Relaxed structures: Fm-3m NaCl(100) on I-42d SiO2(100)

7 cells of NaCl(100) on 3 of SiO2(100), with [01-3] along [011]; the film is strained by +4.3% and −4.9% in the plane and +0.3% along its normal. The learned potential PET-MAD placed the film on the substrate, for up to three pairs of terminations. DFT then relaxed up to 6 Å on each side of the interface, with the rest of the substrate held and the rest of the film rigid, and the same atoms of each slab alone.

The interface (49 Cl, 49 Na, 96 O and 48 Si atoms), relaxed in r2SCAN+rVV10:
242
Lattice="4.8856 7.2981 0 -9.7713 7.2981 0 0 0 51.84" pbc="T T F"
O -0.798 0.757 6.622
O -5.683 8.055 6.622
O -0.798 8.055 6.622
O 1.068 2.741 7.296
O -3.818 10.039 7.296
O 1.068 10.039 7.296
Si -0.168 1.635 7.681
Si -5.054 8.933 7.681
Si -0.168 8.933 7.681
Si -2.716 3.279 8.26
Si 2.17 3.279 8.26
Si -2.716 10.577 8.26
O -1.26 2.753 8.409
O -6.145 10.051 8.409
O -1.26 10.051 8.409
O 0.542 1.015 9.058
O -3.023 4.591 9.08
O 1.863 4.591 9.08
O -4.343 8.313 9.058
O 0.542 8.313 9.058
O -3.023 11.889 9.08
O -6.028 6.358 9.737
O -1.142 6.358 9.737
O 3.744 6.358 9.737
Si -9.73 7.345 10.244
Si -4.845 7.345 10.244
Si 0.041 7.345 10.244
Si -7.282 5.525 10.289
Si -2.396 5.525 10.289
Si 2.49 5.525 10.289
O -8.48 6.47 10.78
O -3.594 6.47 10.78
O 1.292 6.47 10.78
O -0.528 0.913 11.485
O -1.917 4.554 11.477
O 2.968 4.554 11.477
O -5.414 8.211 11.485
O -0.528 8.211 11.485
O -1.917 11.852 11.477
O -3.664 2.737 12.183
O 1.221 2.737 12.183
O -3.664 10.035 12.183
Si 0 1.825 12.71
Si -2.443 3.649 12.71
Si 2.443 3.649 12.71
Si -4.886 9.123 12.71
Si 0 9.123 12.71
Si -2.443 10.947 12.71
O -1.221 2.737 13.238
O -6.107 10.035 13.238
O -1.221 10.035 13.238
O 0.527 0.912 13.932
O -2.97 4.561 13.932
O 1.916 4.561 13.932
O -4.358 8.21 13.932
O 0.527 8.21 13.932
O -2.97 11.859 13.932
O -6.107 6.386 14.626
O -1.221 6.386 14.626
O 3.664 6.386 14.626
Si 0 0 15.153
Si -7.328 5.474 15.153
Si -2.443 5.474 15.153
Si 2.443 5.474 15.153
Si -4.886 7.298 15.153
Si 0 7.298 15.153
O -8.55 6.386 15.68
O -3.664 6.386 15.68
O 1.221 6.386 15.68
O -0.527 0.912 16.375
O -1.916 4.561 16.375
O 2.97 4.561 16.375
O -5.413 8.21 16.375
O -0.527 8.21 16.375
O -1.916 11.859 16.375
O -3.664 2.737 17.069
O 1.221 2.737 17.069
O -3.664 10.035 17.069
Si 0 1.825 17.596
Si -2.443 3.649 17.596
Si 2.443 3.649 17.596
Si -4.886 9.123 17.596
Si 0 9.123 17.596
Si -2.443 10.947 17.596
O -1.221 2.737 18.123
O -6.107 10.035 18.123
O -1.221 10.035 18.123
O 0.527 0.912 18.818
O -2.97 4.561 18.818
O 1.916 4.561 18.818
O -4.358 8.21 18.818
O 0.527 8.21 18.818
O -2.97 11.859 18.818
O -6.107 6.386 19.512
O -1.221 6.386 19.512
O 3.664 6.386 19.512
Si 0 0 20.039
Si -7.328 5.474 20.039
Si -2.443 5.474 20.039
Si 2.443 5.474 20.039
Si -4.886 7.298 20.039
Si 0 7.298 20.039
O -8.547 6.391 20.565
O -3.661 6.389 20.562
O 1.217 6.384 20.581
O -0.53 0.925 21.249
O 2.994 4.565 21.248
O -1.954 11.82 21.248
O -1.91 4.6 21.285
O -5.433 8.178 21.271
O -0.509 8.224 21.267
O 1.151 2.847 21.891
O -3.729 2.864 21.96
O -3.703 9.983 22.004
Si -0.024 1.887 22.44
Si -0.041 9.214 22.446
Si -2.465 3.714 22.517
Si 2.422 3.667 22.461
Si -4.942 9.084 22.511
Si -2.515 10.962 22.501
O -1.283 2.729 22.984
O -6.178 9.996 22.99
O -1.282 10.038 23.026
O 0.575 1.044 23.676
O 1.945 4.598 23.687
O 0.576 8.287 23.671
O -3.067 11.909 23.664
O -2.926 4.611 23.765
O -4.485 8.168 23.761
O 3.748 6.417 24.152
O -1.206 6.461 24.33
O -6.014 6.115 24.485
Si 0.251 6.977 24.477
Si -9.717 7.298 24.782
Si 2.703 5.389 24.915
Si -4.889 7.148 24.945
Si -2.479 12.626 25.027
Si -2.35 5.419 25.063
O 1.396 6.391 25.351
O -8.468 6.515 25.38
O -3.548 6.459 25.503
O -6.444 11.932 26.108
O -2.319 11.66 26.227
O -1.726 4.705 26.274
Cl -0.792 1.053 26.361
Cl -5.682 8.239 26.513
Na -4.472 10.827 26.686
Na -0.83 3.75 28.025
Na -2.641 6.316 28.018
Na 2.684 5.151 28.247
Na -8.475 7.582 28.276
Cl -2.555 8.995 28.371
Na -1.791 11.565 28.355
Cl 1.625 2.784 28.509
Cl -3.933 3.999 28.523
Cl 0.144 6.278 28.458
Na 0.073 8.85 28.675
Cl -4.416 12.504 28.711
Cl -1.01 3.456 31.123
Na 1.832 2.966 31.211
Cl 2.536 5.603 31.224
Na -0.248 6.074 31.22
Cl -3.052 6.593 31.208
Cl -8.626 7.644 31.246
Na -2.508 9.219 31.187
Cl -1.663 11.842 31.199
Na -3.763 4.023 31.252
Cl 0.437 8.707 31.317
Cl -5.209 9.717 31.323
Na -4.482 12.307 31.335
Na -5.811 7.145 31.378
Na 3.249 8.171 31.387
Cl 1.816 2.96 34.057
Na -0.976 3.481 34.057
Cl -3.768 4.003 34.057
Na 2.513 5.567 34.057
Cl -0.278 6.088 34.057
Na -3.07 6.609 34.057
Cl -5.862 7.131 34.057
Na -8.654 7.652 34.057
Cl 3.211 8.173 34.057
Na 0.42 8.694 34.057
Cl -2.372 9.216 34.057
Na -5.164 9.737 34.057
Na -1.674 11.822 34.057
Cl -4.466 12.344 34.057
Na 1.816 2.96 36.841
Cl -0.976 3.481 36.841
Na -3.768 4.003 36.841
Cl 2.513 5.567 36.841
Na -0.278 6.088 36.841
Cl -3.07 6.609 36.841
Na -5.862 7.131 36.841
Cl -8.654 7.652 36.841
Na 3.211 8.173 36.841
Cl 0.42 8.694 36.841
Na -2.372 9.216 36.841
Cl -5.164 9.737 36.841
Cl -1.674 11.822 36.841
Na -4.466 12.344 36.841
Cl 1.816 2.96 39.625
Na -0.976 3.481 39.625
Cl -3.768 4.003 39.625
Na 2.513 5.567 39.625
Cl -0.278 6.088 39.625
Na -3.07 6.609 39.625
Cl -5.862 7.131 39.625
Na -8.654 7.652 39.625
Cl 3.211 8.173 39.625
Na 0.42 8.694 39.625
Cl -2.372 9.216 39.625
Na -5.164 9.737 39.625
Na -1.674 11.822 39.625
Cl -4.466 12.344 39.625
Na 1.829 2.965 42.426
Cl -0.975 3.484 42.396
Na -3.755 4.008 42.426
Cl 2.515 5.57 42.396
Na -0.265 6.093 42.426
Cl -3.069 6.612 42.396
Na -5.849 7.136 42.426
Cl -8.652 7.655 42.396
Na 3.225 8.178 42.426
Cl 0.421 8.697 42.396
Na -2.359 9.221 42.426
Cl -5.163 9.74 42.396
Cl -1.673 11.825 42.396
Na -4.453 12.349 42.426
Na -0.969 3.482 45.135
Na 2.52 5.567 45.135
Na -3.063 6.61 45.135
Na -8.647 7.652 45.135
Na 0.426 8.695 45.135
Na -5.157 9.737 45.135
Na -1.667 11.823 45.135
Cl 1.821 2.96 45.244
Cl -3.763 4.002 45.244
Cl -0.273 6.087 45.244
Cl -5.856 7.13 45.244
Cl 3.217 8.173 45.244
Cl -2.367 9.215 45.244
Cl -4.461 12.343 45.244

The strained slab of Fm-3m NaCl(100) alone (49 Cl and 49 Na atoms), relaxed in r2SCAN+rVV10:
98
Lattice="4.8856 7.2981 0 -9.7713 7.2981 0 0 0 30.24" pbc="T T F"
Cl 1.798 3.016 6.718
Cl -3.787 4.058 6.723
Cl -0.299 6.143 6.723
Cl -5.88 7.185 6.728
Cl 3.19 8.229 6.722
Cl -2.393 9.272 6.721
Cl -4.486 12.4 6.722
Na -0.992 3.538 6.834
Na 2.498 5.623 6.832
Na -3.087 6.662 6.831
Na -8.673 7.708 6.828
Na 0.399 8.748 6.834
Na -5.179 9.792 6.831
Na -1.691 11.88 6.835
Na 1.796 3.019 9.529
Na -3.787 4.061 9.53
Na -0.303 6.147 9.531
Na -5.886 7.194 9.523
Na 3.189 8.234 9.527
Na -2.394 9.276 9.528
Na -4.489 12.404 9.528
Cl -1.001 3.54 9.565
Cl 2.488 5.626 9.565
Cl -3.096 6.669 9.563
Cl -8.68 7.712 9.563
Cl 0.395 8.752 9.565
Cl -5.191 9.798 9.564
Cl -1.7 11.88 9.566
Cl 1.787 3.019 12.334
Na -1.005 3.541 12.334
Cl -3.796 4.062 12.334
Na 2.485 5.626 12.334
Cl -0.307 6.147 12.334
Na -3.098 6.668 12.334
Cl -5.89 7.19 12.334
Na -8.682 7.711 12.334
Cl 3.183 8.232 12.334
Na 0.391 8.753 12.334
Cl -2.4 9.275 12.334
Na -5.192 9.796 12.334
Na -1.702 11.881 12.334
Cl -4.494 12.403 12.334
Na 1.787 3.019 15.119
Cl -1.005 3.541 15.119
Na -3.796 4.062 15.119
Cl 2.485 5.626 15.119
Na -0.307 6.147 15.119
Cl -3.098 6.668 15.119
Na -5.89 7.19 15.119
Cl -8.682 7.711 15.119
Na 3.183 8.232 15.119
Cl 0.391 8.753 15.119
Na -2.4 9.275 15.119
Cl -5.192 9.796 15.119
Cl -1.702 11.881 15.119
Na -4.494 12.403 15.119
Cl 1.787 3.019 17.903
Na -1.005 3.541 17.903
Cl -3.796 4.062 17.903
Na 2.485 5.626 17.903
Cl -0.307 6.147 17.903
Na -3.098 6.668 17.903
Cl -5.89 7.19 17.903
Na -8.682 7.711 17.903
Cl 3.183 8.232 17.903
Na 0.391 8.753 17.903
Cl -2.4 9.275 17.903
Na -5.192 9.796 17.903
Na -1.702 11.881 17.903
Cl -4.494 12.403 17.903
Na 1.8 3.025 20.703
Cl -1.003 3.544 20.673
Na -3.783 4.067 20.703
Cl 2.486 5.629 20.673
Na -0.293 6.152 20.703
Cl -3.097 6.671 20.673
Na -5.877 7.195 20.703
Cl -8.681 7.714 20.673
Na 3.196 8.238 20.703
Cl 0.393 8.757 20.673
Na -2.387 9.28 20.703
Cl -5.191 9.799 20.673
Cl -1.701 11.884 20.673
Na -4.481 12.408 20.703
Na -0.998 3.541 23.413
Na 2.492 5.626 23.413
Na -3.092 6.669 23.413
Na -8.675 7.711 23.413
Na 0.398 8.754 23.413
Na -5.185 9.796 23.413
Na -1.696 11.882 23.413
Cl 1.793 3.019 23.522
Cl -3.791 4.061 23.522
Cl -0.301 6.147 23.522
Cl -5.885 7.189 23.522
Cl 3.188 8.232 23.522
Cl -2.395 9.274 23.522
Cl -4.489 12.402 23.522
